Relaxed structures: In0.3125Ga0.6875As0.5625Sb0.4375/Al0.9375Ga0.0625As on In0.25Al0.75As(001)

Each layer is strained to the substrate's lattice, and an alloy is one quasirandom cell.

A superlattice of the two layers (Al23As36Ga19In6Sb12), relaxed in r2SCAN:
96
Lattice="8.1614 0 0 0 8.1614 0 0 0 35.254" pbc="T T T"
Ga 0.127 4.068 0.725
Ga 3.982 4.089 0.685
Ga 3.995 8.159 0.675
Ga 0.112 0.017 0.754
Sb 6.117 4.103 2.148
As 2.095 0.028 2.221
As 2.074 4.067 2.233
Sb 6.096 8.142 2.189
Ga 2.079 6.138 3.603
Ga 2.119 2.039 3.702
Ga 6.102 6.102 3.745
In 6 2.067 3.961
Sb 0.035 6.165 5.211
Sb 4.061 6.066 5.312
Sb 0.143 2.009 5.394
As 3.893 2.11 5.435
Ga 3.99 4.026 6.939
In 4.077 0.063 7.042
In 0.102 4.155 7.062
In 8.137 8.1 7.183
Sb 6.005 4.048 8.634
As 2.186 4.165 8.566
As 2.078 8.073 8.67
As 6.064 0.034 8.777
Ga 2.163 6.096 10.045
In 2.061 2.064 10.111
Ga 5.992 6.18 10.168
Ga 6.105 1.987 10.276
Sb 0.054 6.1 11.582
As 4.016 6.13 11.618
As 4.116 2.028 11.71
As 8.134 2.037 11.678
Ga 4.012 4.102 13.04
Ga 0.12 0.068 13.119
Ga 0.097 3.99 13.137
Ga 3.987 8.137 13.059
Sb 6.112 8.109 14.549
As 2.078 0.031 14.604
As 2.087 4.042 14.583
Sb 6.103 4.122 14.571
Ga 2.051 6.113 15.959
Ga 2.125 2.042 16.082
Ga 6.135 6.123 16.169
In 5.977 2.028 16.309
Sb 0.065 6.117 17.667
Sb 4.033 6.119 17.659
Sb 0.122 2.039 17.755
As 3.895 2.035 17.817
Al 4.023 0.061 19.245
Al 4.026 4.014 19.244
Al 0.038 4.098 19.331
Al 0.04 8.14 19.33
As 6.093 0.009 20.631
As 6.093 4.069 20.633
As 2.057 4.087 20.729
As 2.055 8.152 20.731
Al 6.094 6.12 22.032
Al 2.038 2.039 22.1
Al 6.115 2.039 22.05
Al 2.055 6.119 22.11
As 8.138 6.12 23.439
As 4.09 2.039 23.466
As 8.145 2.04 23.459
As 4.095 6.121 23.477
Al 8.152 4.086 24.843
Al 8.152 8.155 24.843
Al 4.084 0.001 24.856
Al 4.085 4.079 24.856
As 2.036 -0.001 26.235
As 6.121 0.004 26.237
As 2.036 4.081 26.234
As 6.122 4.077 26.237
Al 2.039 2.041 27.63
Al 6.121 2.041 27.627
Al 2.04 6.121 27.628
Ga 6.121 6.121 27.622
As 4.088 2.042 29.02
As 8.154 2.041 29.013
As 4.086 6.121 29.02
As 8.157 6.122 29.016
Al 4.099 0 30.408
Al 8.148 0.002 30.4
Al 4.097 4.083 30.411
Al 8.15 4.08 30.4
As 2.038 0.001 31.756
As 2.036 4.083 31.762
As 6.132 4.086 31.826
As 6.13 8.16 31.827
Al 2.041 2.039 33.136
Al 2.029 6.126 33.135
Al 6.132 2.043 33.22
Al 6.139 6.123 33.235
As 4.045 2.045 34.546
As 4.033 6.122 34.537
As 0.051 2.036 34.573
As 0.058 6.13 34.598
